Relaxed structures from a DFT study of Ni substituting for Si at the (011) twin boundary in MnP-type NiSi

They can include metastable forms and reference structures, such as a clean host or a free molecule. Learned potentials proposed many of the starting structures, and made any amorphous part.

A periodic cell (Ni81Si79), relaxed in r2SCAN with the first 24 atoms held:
160
Lattice="5.111 6.4961 0 -5.111 6.4961 0 0 0 28.746" pbc="T T T"
Ni 1.278 2.086 0
Ni -1.278 2.733 0
Ni -1.278 5.334 0
Ni 3.833 5.334 0
Ni -3.833 5.981 0
Ni 1.278 5.981 0
Ni 1.278 8.582 0
Ni -1.278 9.229 0
Si -0.401 0.762 0.951
Si 0.401 4.01 0.951
Si -0.401 7.258 0.951
Si 0.401 10.507 0.951
Si -2.846 5.54 1.96
Si 2.265 5.54 1.96
Si -2.265 8.788 1.96
Si 2.846 8.788 1.96
Si -0.291 2.292 26.787
Si 0.291 5.54 26.787
Si -0.291 8.788 26.787
Si 0.291 12.036 26.787
Si -2.956 4.011 27.796
Si 2.155 4.01 27.796
Si -2.155 7.258 27.796
Si 2.956 7.258 27.796
Ni -1.218 4.214 2.692
Ni -3.894 7.462 2.692
Ni 1.218 7.462 2.694
Ni -1.219 10.711 2.694
Ni 1.316 3.668 3.075
Ni -1.317 6.914 3.074
Ni 3.795 6.914 3.076
Ni 1.315 10.163 3.073
Si -0.347 2.349 3.855
Si 0.347 5.597 3.857
Si -0.351 8.845 3.856
Si 0.347 12.092 3.855
Si -2.188 4.008 4.798
Si 2.92 4.011 4.802
Si -2.923 7.257 4.8
Si 2.19 7.259 4.801
Ni 1.24 2.711 5.603
Ni -1.244 5.954 5.601
Ni 3.868 5.955 5.605
Ni 1.238 9.209 5.595
Ni -1.317 2.131 5.944
Ni -3.795 5.374 5.942
Ni 1.315 5.378 5.948
Ni -1.325 8.629 5.949
Si 0.362 0.828 6.715
Si -0.352 4.071 6.729
Si 0.349 7.328 6.709
Si -0.359 10.568 6.729
Si -2.19 5.706 7.688
Si 2.919 5.702 7.694
Si -2.932 8.964 7.699
Si 2.187 8.952 7.682
Ni 1.238 4.409 8.508
Ni -1.25 7.661 8.483
Ni 3.874 7.657 8.461
Ni 1.245 10.899 8.474
Ni -1.312 3.805 8.8
Ni -3.795 7.069 8.794
Ni 1.308 7.074 8.763
Ni -1.316 10.307 8.81
Si 0.367 2.508 9.637
Si -0.399 5.77 9.579
Si 0.38 9.009 9.613
Si -0.359 12.265 9.573
Si -2.887 4.136 10.565
Si 2.204 4.146 10.604
Si -2.228 7.394 10.572
Si 2.898 7.406 10.552
Ni 1.188 6.106 11.175
Ni -3.871 6.061 11.311
Ni -1.241 9.301 11.32
Ni -1.218 2.833 11.361
Ni 3.788 5.512 11.6
Ni -1.335 5.516 11.719
Ni 1.34 8.785 11.721
Ni 1.314 2.275 11.761
Si -0.321 0.887 12.44
Si 0.382 4.288 12.483
Si -0.231 7.409 12.453
Si 0.226 10.696 12.46
Ni 2.045 5.592 13.402
Si -2.95 5.67 13.42
Si -2.132 8.943 13.451
Si 2.95 8.877 13.452
Ni 1.227 3.534 14.429
Ni -1.28 4.333 14.366
Ni -1.266 6.926 14.379
Ni 3.848 6.934 14.406
Ni -3.818 7.565 14.366
Ni 1.24 7.686 14.405
Ni 1.294 10.219 14.36
Ni -1.257 10.822 14.488
Si 0.508 5.649 15.172
Si -0.443 2.377 15.338
Si -0.39 8.92 15.335
Si 0.42 12.167 15.319
Si -2.825 4.157 16.315
Si 2.276 4.174 16.284
Si -2.274 7.406 16.311
Si 2.799 7.398 16.296
Ni 1.218 2.259 17.021
Ni -1.188 5.499 16.998
Ni 3.894 5.503 17.032
Ni 1.218 8.743 17.067
Ni -3.784 6.038 17.441
Ni 1.315 6.021 17.422
Ni -1.316 9.288 17.438
Ni -1.325 2.781 17.451
Si -0.334 0.862 18.196
Si 0.332 4.112 18.193
Si -0.336 7.354 18.191
Si 0.34 10.615 18.202
Si -2.171 5.72 19.125
Si 2.925 5.727 19.138
Si -2.93 8.975 19.136
Si 2.18 8.974 19.162
Ni -1.241 3.775 19.959
Ni -3.859 7.022 19.951
Ni 1.242 7.022 19.958
Ni -1.245 10.275 19.951
Ni 1.315 4.367 20.272
Ni -1.314 7.613 20.268
Ni 3.798 7.615 20.274
Ni 1.319 10.867 20.279
Si 0.371 2.417 21.056
Si -0.368 5.667 21.059
Si 0.363 8.918 21.062
Si -0.365 12.164 21.058
Si -2.196 4.048 22.034
Si 2.916 4.049 22.028
Si -2.911 7.295 22.029
Si 2.197 7.298 22.033
Ni -1.236 2.103 22.805
Ni -3.872 5.352 22.805
Ni 1.239 5.353 22.804
Ni -1.238 8.599 22.806
Ni 1.316 2.687 23.142
Ni -1.312 5.934 23.146
Ni 3.798 5.935 23.144
Ni 1.314 9.182 23.148
Si 0.369 0.74 23.946
Si -0.364 3.987 23.947
Si 0.367 7.236 23.948
Si -0.367 10.484 23.948
Si -2.902 5.59 24.894
Si 2.21 5.59 24.893
Si -2.209 8.838 24.893
Si 2.903 8.838 24.894
Ni 1.24 3.662 25.672
Ni -1.24 6.91 25.673
Ni 3.872 6.91 25.672
Ni 1.24 10.158 25.673
Ni -1.336 4.21 26.052
Ni -3.774 7.458 26.053
Ni 1.337 7.458 26.053
Ni -1.337 10.707 26.053

A periodic cell (Ni81Si79), relaxed in r2SCAN with the first 24 atoms held:
160
Lattice="5.111 6.4961 0 -5.111 6.4961 0 0 0 28.746" pbc="T T T"
Ni 1.278 2.086 0
Ni -1.278 2.733 0
Ni -1.278 5.334 0
Ni 3.833 5.334 0
Ni -3.833 5.981 0
Ni 1.278 5.981 0
Ni 1.278 8.582 0
Ni -1.278 9.229 0
Si -0.401 0.762 0.951
Si 0.401 4.01 0.951
Si -0.401 7.258 0.951
Si 0.401 10.507 0.951
Si -2.846 5.54 1.96
Si 2.265 5.54 1.96
Si -2.265 8.788 1.96
Si 2.846 8.788 1.96
Si -0.291 2.292 26.787
Si 0.291 5.54 26.787
Si -0.291 8.788 26.787
Si 0.291 12.036 26.787
Si -2.956 4.011 27.796
Si 2.155 4.01 27.796
Si -2.155 7.258 27.796
Si 2.956 7.258 27.796
Ni -1.216 4.217 2.688
Ni -3.894 7.465 2.688
Ni 1.218 7.465 2.692
Ni -1.218 10.712 2.687
Ni 1.316 3.672 3.072
Ni -1.316 6.917 3.073
Ni 3.795 6.918 3.069
Ni 1.318 10.168 3.073
Si -0.348 8.85 3.85
Si 0.347 12.098 3.847
Si -0.347 2.352 3.85
Si 0.349 5.602 3.855
Si -2.179 4.021 4.794
Si 2.921 4.022 4.795
Si -2.924 7.27 4.796
Si 2.194 7.271 4.796
Ni 1.235 2.727 5.597
Ni -1.243 5.966 5.594
Ni 3.874 5.969 5.593
Ni 1.247 9.226 5.591
Ni -1.313 2.147 5.939
Ni -3.795 5.385 5.929
Ni 1.32 5.393 5.945
Ni -1.323 8.642 5.931
Si 0.36 0.841 6.706
Si -0.353 4.09 6.748
Si 0.361 7.346 6.694
Si -0.363 10.578 6.711
Si -2.203 5.731 7.677
Si 2.948 5.726 7.686
Si -2.941 8.981 7.684
Si 2.218 8.991 7.677
Ni -1.242 7.698 8.428
Ni 1.228 10.912 8.446
Ni 1.265 4.435 8.489
Ni 3.888 7.684 8.472
Ni 1.348 7.103 8.748
Ni -1.298 3.86 8.838
Ni -3.814 7.095 8.783
Ni -1.32 10.324 8.798
Si -0.331 5.829 9.51
Si 0.365 9.018 9.598
Si -0.364 12.271 9.602
Si 0.387 2.555 9.675
Si -2.965 4.092 10.537
Si -2.273 7.424 10.507
Si 2.922 7.458 10.542
Si 2.21 4.148 10.604
Ni 1.308 6.11 11.191
Ni -1.226 2.852 11.333
Ni -3.911 6.056 11.324
Ni -1.234 9.297 11.316
Ni -1.446 5.507 11.389
Ni 1.402 2.304 11.747
Ni 3.804 5.56 11.723
Ni 1.304 8.754 11.728
Si -0.309 7.306 12.338
Si -0.28 1.024 12.389
Si 0.286 10.678 12.442
Ni 0.006 5.117 13.095
Si -2.779 5.525 13.365
Si 2.153 5.545 13.356
Si -2.103 8.849 13.428
Si 2.974 8.951 13.438
Ni -3.808 7.493 14.218
Ni 3.819 6.854 14.291
Ni 1.333 3.552 14.4
Ni -1.248 6.89 14.401
Ni 1.313 7.532 14.388
Ni 1.258 10.151 14.379
Ni -1.251 10.779 14.39
Ni -1.392 4.197 14.789
Si -0.336 2.257 15.275
Si 0.395 5.558 15.349
Si -0.372 8.844 15.34
Si 0.42 12.144 15.283
Si 2.294 4.087 16.314
Si -2.278 7.339 16.319
Si 2.82 7.325 16.267
Si -2.962 4.118 16.422
Ni 1.232 2.186 17.068
Ni -1.238 5.429 17.095
Ni 3.894 5.436 17.056
Ni 1.216 8.656 17.103
Ni -1.312 2.744 17.35
Ni 1.324 5.97 17.437
Ni -3.818 5.999 17.451
Ni -1.315 9.22 17.454
Si -0.367 0.833 18.19
Si 0.342 4.05 18.207
Si -0.353 7.284 18.221
Si 0.326 10.556 18.238
Si -2.204 5.69 19.176
Si 2.927 5.683 19.154
Si -2.926 8.93 19.169
Si 2.208 8.935 19.158
Ni -1.244 3.747 19.959
Ni -3.882 6.991 19.966
Ni 1.247 6.988 19.959
Ni -1.247 10.233 19.974
Ni 1.313 4.327 20.294
Ni -1.319 7.578 20.3
Ni 3.792 7.574 20.286
Ni 1.313 10.821 20.311
Si 0.354 2.385 21.069
Si -0.36 5.636 21.072
Si 0.363 8.874 21.075
Si -0.368 12.127 21.077
Si -2.191 4.024 22.045
Si 2.915 4.022 22.048
Si -2.924 7.271 22.042
Si 2.196 7.269 22.041
Ni -1.24 2.076 22.821
Ni -3.873 5.325 22.82
Ni 1.237 5.327 22.82
Ni -1.242 8.57 22.819
Ni 1.309 2.666 23.15
Ni -1.314 5.914 23.151
Ni 3.795 5.911 23.157
Ni 1.314 9.16 23.152
Si 0.367 0.717 23.954
Si -0.37 3.967 23.955
Si 0.368 7.214 23.953
Si -0.369 10.459 23.953
Si -2.901 5.583 24.902
Si 2.209 5.584 24.904
Si -2.213 8.832 24.901
Si 2.9 8.832 24.903
Ni 1.239 3.657 25.674
Ni -1.241 6.906 25.674
Ni 3.871 6.905 25.675
Ni 1.24 10.153 25.675
Ni -1.337 4.207 26.058
Ni -3.775 7.455 26.057
Ni 1.335 7.455 26.057
Ni -1.336 10.703 26.055

A periodic cell (Ni81Si79), relaxed in r2SCAN with the first 24 atoms held:
160
Lattice="5.111 6.4961 0 -5.111 6.4961 0 0 0 28.746" pbc="T T T"
Ni 1.278 2.086 0
Ni -1.278 2.733 0
Ni -1.278 5.334 0
Ni 3.833 5.334 0
Ni -3.833 5.981 0
Ni 1.278 5.981 0
Ni 1.278 8.582 0
Ni -1.278 9.229 0
Si -0.401 0.762 0.951
Si 0.401 4.01 0.951
Si -0.401 7.258 0.951
Si 0.401 10.507 0.951
Si -2.846 5.54 1.96
Si 2.265 5.54 1.96
Si -2.265 8.788 1.96
Si 2.846 8.788 1.96
Si -0.291 2.292 26.787
Si 0.291 5.54 26.787
Si -0.291 8.788 26.787
Si 0.291 12.036 26.787
Si -2.956 4.011 27.796
Si 2.155 4.01 27.796
Si -2.155 7.258 27.796
Si 2.956 7.258 27.796
Ni -1.216 4.219 2.688
Ni -3.892 7.468 2.691
Ni 1.219 7.467 2.691
Ni -1.214 10.715 2.686
Ni 1.319 3.676 3.072
Ni -1.314 6.921 3.071
Ni 3.796 6.92 3.073
Ni 1.319 10.172 3.075
Si -0.346 2.358 3.852
Si 0.35 5.605 3.855
Si -0.345 8.853 3.854
Si 0.351 12.102 3.855
Si -2.181 4.035 4.798
Si 2.933 4.039 4.794
Si -2.912 7.283 4.796
Si 2.193 7.288 4.799
Ni 1.251 2.744 5.586
Ni -1.232 5.983 5.601
Ni 3.874 5.986 5.597
Ni 1.241 9.239 5.601
Ni -1.313 2.164 5.939
Ni -3.783 5.403 5.941
Ni 1.324 5.407 5.942
Ni -1.312 8.661 5.946
Si 0.371 0.867 6.695
Si -0.343 4.098 6.729
Si 0.361 7.357 6.716
Si -0.355 10.607 6.737
Si -2.158 5.745 7.693
Si 2.921 5.768 7.688
Si -2.906 9.017 7.679
Si 2.195 9.005 7.685
Ni 3.888 7.735 8.447
Ni 1.243 4.458 8.488
Ni -1.228 7.703 8.482
Ni 1.268 10.946 8.467
Ni -1.293 3.86 8.815
Ni -3.76 7.129 8.757
Ni 1.313 7.128 8.791
Ni -1.311 10.373 8.819
Si -0.315 12.341 9.492
Si 0.402 2.564 9.647
Si -0.349 5.814 9.631
Si 0.373 9.072 9.643
Si -2.255 7.446 10.55
Si 2.868 7.484 10.538
Si -2.898 4.154 10.566
Si 2.193 4.225 10.572
Ni -1.21 2.871 11.349
Ni -3.844 6.081 11.298
Ni 1.212 6.153 11.323
Ni -1.26 9.347 11.314
Ni 3.877 5.64 11.456
Ni -1.354 5.536 11.72
Ni 1.329 2.335 11.789
Ni 1.312 8.846 11.769
Si -0.27 0.92 12.418
Si -0.35 7.482 12.358
Si 0.258 4.266 12.597
Si -0.016 10.738 12.655
Ni 2.468 4.533 12.885
Si -2.989 5.561 13.399
Si 2.953 8.778 13.407
Si -2.16 8.878 13.555
Ni 1.251 7.393 14.088
Ni -1.257 6.803 14.308
Ni 3.779 6.756 14.298
Ni 1.308 10.1 14.316
Ni -1.321 4.204 14.435
Ni -3.837 7.45 14.373
Ni 1.136 3.434 14.552
Ni -1.22 10.6 14.829
Si 0.465 5.542 15.236
Si -0.513 2.179 15.347
Si -0.199 8.649 15.333
Si 0.397 12.063 15.343
Si 2.642 7.207 16.168
Si -2.878 3.997 16.339
Si -2.282 7.275 16.266
Si 2.191 4.082 16.392
Ni 1.189 2.119 17.013
Ni -1.238 5.37 17.033
Ni 3.876 5.388 17.081
Ni 1.227 8.59 17.214
Ni -1.306 9.184 17.341
Ni -1.357 2.635 17.446
Ni -3.796 5.922 17.437
Ni 1.278 5.912 17.485
Si -0.354 0.738 18.198
Si 0.287 3.977 18.206
Si -0.398 7.25 18.195
Si 0.336 10.501 18.231
Si -2.197 5.638 19.148
Si -2.913 8.887 19.106
Si 2.913 5.662 19.164
Si 2.183 8.911 19.235
Ni -1.246 3.705 19.99
Ni -3.87 6.951 19.957
Ni 1.221 6.959 19.966
Ni -1.263 10.207 19.956
Ni 1.3 4.29 20.272
Ni -1.336 7.537 20.287
Ni 3.797 7.549 20.289
Ni 1.308 10.803 20.321
Si 0.373 2.347 21.058
Si -0.37 5.603 21.073
Si 0.335 8.853 21.077
Si -0.374 12.103 21.069
Si 2.908 4.007 22.034
Si -2.922 7.248 22.04
Si 2.187 7.26 22.035
Si -2.201 4.008 22.062
Ni -1.242 2.061 22.815
Ni -3.882 5.311 22.822
Ni 1.235 5.314 22.812
Ni -1.25 8.556 22.823
Ni 1.311 2.652 23.141
Ni 3.789 5.9 23.147
Ni -1.317 5.9 23.157
Ni 1.302 9.146 23.156
Si 0.363 0.706 23.949
Si -0.367 3.952 23.951
Si 0.364 7.2 23.954
Si -0.377 10.45 23.954
Si -2.904 5.58 24.902
Si 2.209 5.58 24.899
Si -2.217 8.828 24.903
Si 2.898 8.829 24.9
Ni 1.238 3.654 25.674
Ni -1.243 6.903 25.675
Ni 3.868 6.904 25.672
Ni 1.237 10.149 25.673
Ni -1.336 4.205 26.053
Ni -3.778 7.452 26.055
Ni 1.335 7.453 26.055
Ni -1.338 10.702 26.058

A periodic cell (Ni81Si79), relaxed in r2SCAN with the first 24 atoms held:
160
Lattice="5.111 6.4961 0 -5.111 6.4961 0 0 0 28.746" pbc="T T T"
Ni 1.278 2.086 0
Ni -1.278 2.733 0
Ni -1.278 5.334 0
Ni 3.833 5.334 0
Ni -3.833 5.981 0
Ni 1.278 5.981 0
Ni 1.278 8.582 0
Ni -1.278 9.229 0
Si -0.401 0.762 0.951
Si 0.401 4.01 0.951
Si -0.401 7.258 0.951
Si 0.401 10.507 0.951
Si -2.846 5.54 1.96
Si 2.265 5.54 1.96
Si -2.265 8.788 1.96
Si 2.846 8.788 1.96
Si -0.291 2.292 26.787
Si 0.291 5.54 26.787
Si -0.291 8.788 26.787
Si 0.291 12.036 26.787
Si -2.956 4.011 27.796
Si 2.155 4.01 27.796
Si -2.155 7.258 27.796
Si 2.956 7.258 27.796
Ni -1.218 4.213 2.692
Ni -3.893 7.46 2.692
Ni 1.219 7.462 2.691
Ni -1.218 10.711 2.691
Ni 1.316 3.666 3.074
Ni -1.316 6.913 3.074
Ni 3.796 6.913 3.074
Ni 1.317 10.163 3.073
Si -0.347 8.845 3.849
Si -0.347 2.347 3.855
Si 0.348 5.596 3.852
Si 0.346 12.09 3.858
Si -2.188 4.005 4.8
Si 2.926 4.005 4.8
Si -2.924 7.249 4.799
Si 2.193 7.255 4.799
Ni 1.244 2.704 5.598
Ni 3.87 5.95 5.608
Ni -1.241 5.952 5.599
Ni 1.238 9.203 5.594
Ni -1.316 2.127 5.943
Ni -3.797 5.368 5.947
Ni 1.323 5.371 5.938
Ni -1.318 8.617 5.933
Si 0.366 0.824 6.712
Si -0.347 4.069 6.719
Si 0.359 7.317 6.704
Si -0.365 10.556 6.736
Si -2.184 5.689 7.689
Si 2.922 5.689 7.695
Si -2.917 8.947 7.689
Si 2.181 8.946 7.682
Ni 3.879 7.648 8.446
Ni 1.248 4.394 8.49
Ni -1.238 7.637 8.46
Ni 1.237 10.894 8.471
Ni -1.305 3.803 8.78
Ni -3.798 7.052 8.79
Ni 1.309 7.056 8.765
Ni -1.333 10.304 8.818
Si 0.378 2.512 9.613
Si -0.349 5.73 9.631
Si 0.368 9.001 9.602
Si -0.379 12.25 9.602
Si -2.887 4.142 10.547
Si -2.187 7.349 10.527
Si 2.911 7.42 10.51
Si 2.108 4.128 10.681
Ni 1.277 6.173 11.234
Ni -1.249 2.807 11.256
Ni -3.887 6.045 11.293
Ni -1.24 9.314 11.297
Ni 1.417 2.133 11.64
Ni -1.366 5.548 11.691
Ni 3.766 5.547 11.71
Ni 1.327 8.792 11.713
Si -0.288 0.988 12.384
Ni 0.441 4.209 12.368
Si -0.273 7.414 12.405
Si 0.264 10.693 12.412
Si 2.044 5.599 13.367
Si -2.944 5.681 13.412
Si -2.189 8.953 13.404
Si 3.007 9.02 13.377
Ni 3.787 6.949 14.298
Ni -3.844 7.614 14.326
Ni 1.29 7.62 14.329
Ni -1.275 6.958 14.353
Ni 1.269 10.212 14.352
Ni -1.287 10.865 14.362
Ni 1.301 3.675 14.5
Ni -1.316 4.376 14.485
Si -0.419 2.412 15.286
Si 0.41 5.685 15.294
Si -0.402 8.932 15.293
Si 0.381 12.2 15.282
Si -2.87 4.177 16.32
Si -2.282 7.428 16.295
Si 2.824 7.408 16.277
Si 2.285 4.18 16.364
Ni 1.209 2.263 17.031
Ni -1.226 5.508 17.027
Ni 1.217 8.748 17.043
Ni 3.901 5.512 17.052
Ni -1.327 2.794 17.415
Ni -3.801 6.053 17.419
Ni 1.318 6.052 17.437
Ni -1.307 9.29 17.435
Si -0.343 0.882 18.193
Si 0.328 4.126 18.199
Si -0.344 7.364 18.197
Si 0.346 10.619 18.201
Si -2.192 5.729 19.137
Si -2.931 8.981 19.138
Si 2.182 8.976 19.145
Si 2.926 5.735 19.154
Ni -1.247 3.784 19.952
Ni -3.87 7.031 19.951
Ni 1.239 7.028 19.956
Ni -1.245 10.279 19.955
Ni 1.311 4.369 20.283
Ni -1.32 7.618 20.274
Ni 3.794 7.623 20.276
Ni 1.315 10.865 20.284
Si 0.363 2.422 21.06
Si -0.37 5.672 21.061
Si 0.362 8.918 21.063
Si -0.365 12.17 21.063
Si -2.196 4.048 22.034
Si 2.916 4.051 22.033
Si -2.917 7.296 22.03
Si 2.196 7.296 22.032
Ni -1.239 2.102 22.809
Ni -3.874 5.351 22.808
Ni 1.237 5.352 22.808
Ni -1.241 8.599 22.806
Ni 1.313 2.688 23.143
Ni -1.316 5.935 23.147
Ni 3.796 5.934 23.149
Ni 1.312 9.182 23.148
Si 0.367 0.74 23.948
Si -0.369 3.987 23.949
Si 0.365 7.236 23.948
Si -0.368 10.483 23.949
Si -2.902 5.59 24.896
Si 2.209 5.59 24.896
Si -2.21 8.838 24.894
Si 2.901 8.838 24.896
Ni 1.239 3.662 25.672
Ni -1.241 6.91 25.673
Ni 3.871 6.91 25.673
Ni 1.239 10.158 25.673
Ni -1.337 4.211 26.055
Ni -3.774 7.459 26.053
Ni 1.336 7.459 26.053
Ni -1.337 10.707 26.054

A slab (Ni81Si79, net moment 1.2 μB), relaxed in r2SCAN with the first 24 atoms held:
160
Lattice="5.111 6.4961 0 -5.111 6.4961 0 0 0 40.47" pbc="T T F"
Si -0.293 2.347 19.711
Si 0.298 5.595 19.711
Si -0.293 8.843 19.711
Si 0.298 12.091 19.711
Si -2.95 4.055 20.719
Si 2.161 4.055 20.719
Si -2.156 7.303 20.719
Si 2.955 7.303 20.719
Ni 1.278 2.13 21.662
Ni -1.276 2.772 21.68
Ni -1.273 5.379 21.662
Ni 3.838 5.378 21.662
Ni -3.829 6.02 21.68
Ni 1.282 6.02 21.68
Ni 1.278 8.627 21.662
Ni -1.276 9.268 21.68
Si -0.399 0.802 22.62
Si 0.404 4.05 22.62
Si -0.399 7.298 22.62
Si 0.404 10.546 22.62
Si -2.842 5.568 23.636
Si 2.269 5.568 23.636
Si -2.263 8.816 23.636
Si 2.848 8.816 23.636
Si -2.956 5.702 6.501
Si 2.155 5.702 6.501
Si -2.151 8.951 6.502
Si 2.961 8.951 6.502
Ni 1.283 3.756 7.286
Ni -1.279 7.004 7.285
Ni 3.832 7.004 7.285
Ni 1.283 10.252 7.286
Ni -1.343 4.392 7.513
Ni -3.763 7.64 7.513
Ni 1.348 7.64 7.513
Ni -1.343 10.889 7.513
Si -0.347 2.455 8.21
Si 0.352 5.703 8.211
Si -0.347 8.951 8.21
Si 0.352 12.199 8.21
Si -2.885 4.218 9.261
Si 2.226 4.218 9.261
Si -2.221 7.466 9.26
Si 2.89 7.466 9.26
Ni 1.233 2.284 10.026
Ni -1.228 5.532 10.027
Ni 3.883 5.532 10.027
Ni 1.233 8.78 10.026
Ni -1.305 2.859 10.344
Ni -3.801 6.107 10.344
Ni 1.31 6.107 10.344
Ni -1.305 9.355 10.344
Si -0.355 0.922 11.129
Si 0.36 4.17 11.128
Si -0.355 7.418 11.129
Si 0.36 10.666 11.129
Si -2.197 5.811 12.093
Si 2.914 5.811 12.093
Si -2.909 9.059 12.092
Si 2.202 9.059 12.092
Ni -1.236 3.868 12.881
Ni -3.87 7.116 12.881
Ni 1.241 7.116 12.881
Ni -1.236 10.364 12.881
Ni 1.319 4.452 13.208
Ni -1.314 7.701 13.208
Ni 3.797 7.701 13.208
Ni 1.319 10.948 13.208
Si 0.365 2.508 13.998
Si -0.36 5.756 13.998
Si 0.365 9.004 13.998
Si -0.36 12.252 13.997
Si -2.194 4.117 14.962
Si 2.917 4.117 14.962
Si -2.912 7.364 14.962
Si 2.199 7.364 14.962
Ni -1.236 2.171 15.737
Ni -3.87 5.419 15.737
Ni 1.241 5.419 15.737
Ni -1.236 8.667 15.737
Ni 1.317 2.751 16.085
Ni -1.312 5.999 16.084
Ni 3.799 5.999 16.084
Ni 1.317 9.247 16.084
Si 0.368 0.804 16.876
Si -0.363 4.052 16.876
Si 0.368 7.301 16.876
Si -0.364 10.548 16.876
Si -2.904 5.648 17.825
Si 2.208 5.648 17.824
Si -2.202 8.897 17.825
Si 2.908 8.896 17.825
Ni 1.243 3.717 18.601
Ni -1.237 6.965 18.6
Ni 3.874 6.964 18.6
Ni 1.242 10.213 18.6
Ni -1.334 4.27 18.977
Ni -3.772 7.519 18.977
Ni 1.339 7.518 18.977
Ni -1.333 10.767 18.977
Ni -1.216 4.241 24.36
Ni -3.891 7.486 24.353
Ni 1.222 7.486 24.358
Ni -1.215 10.737 24.359
Ni 1.319 3.691 24.739
Ni -1.311 6.94 24.744
Ni 3.798 6.939 24.744
Ni 1.319 10.188 24.745
Si -0.342 2.371 25.51
Si 0.348 5.617 25.517
Si -0.34 8.869 25.515
Si 0.344 12.115 25.516
Si -2.183 4.016 26.47
Si 2.923 4.017 26.467
Si -2.92 7.261 26.463
Si 2.191 7.266 26.468
Ni 1.242 2.712 27.252
Ni -1.235 5.961 27.263
Ni 3.869 5.959 27.274
Ni 1.243 9.212 27.268
Ni -1.315 2.131 27.589
Ni -3.795 5.379 27.593
Ni 1.319 5.378 27.601
Ni -1.318 8.63 27.592
Si 0.36 0.831 28.37
Si -0.338 4.067 28.39
Si 0.357 7.325 28.374
Si -0.355 10.566 28.39
Si -2.195 5.673 29.335
Si -2.922 8.943 29.338
Si 2.203 8.93 29.345
Si 2.91 5.674 29.353
Ni -1.253 7.618 30.103
Ni 3.871 7.619 30.115
Ni 1.246 10.862 30.116
Ni 1.255 4.373 30.186
Ni -1.314 3.793 30.442
Ni -3.789 7.04 30.428
Ni 1.328 7.045 30.43
Ni -1.337 10.28 30.448
Si 0.348 2.479 31.214
Si -0.343 5.739 31.191
Si 0.316 8.97 31.213
Si -0.337 12.209 31.192
Si -2.909 3.922 32.24
Si -2.187 7.177 32.247
Si 2.929 7.226 32.243
Si 2.154 3.924 32.395
Ni 1.254 5.937 32.825
Ni -1.197 2.63 32.908
Ni -3.907 5.863 32.914
Ni -1.207 9.116 32.983
Ni 1.314 1.929 33.121
Ni -1.314 5.24 33.11
Ni 3.837 5.261 33.17
Ni 1.272 8.506 33.18
Si -0.378 0.748 33.915
Si -0.343 7.088 33.9
Si 0.401 10.455 33.919
Ni 0.507 3.997 34.041
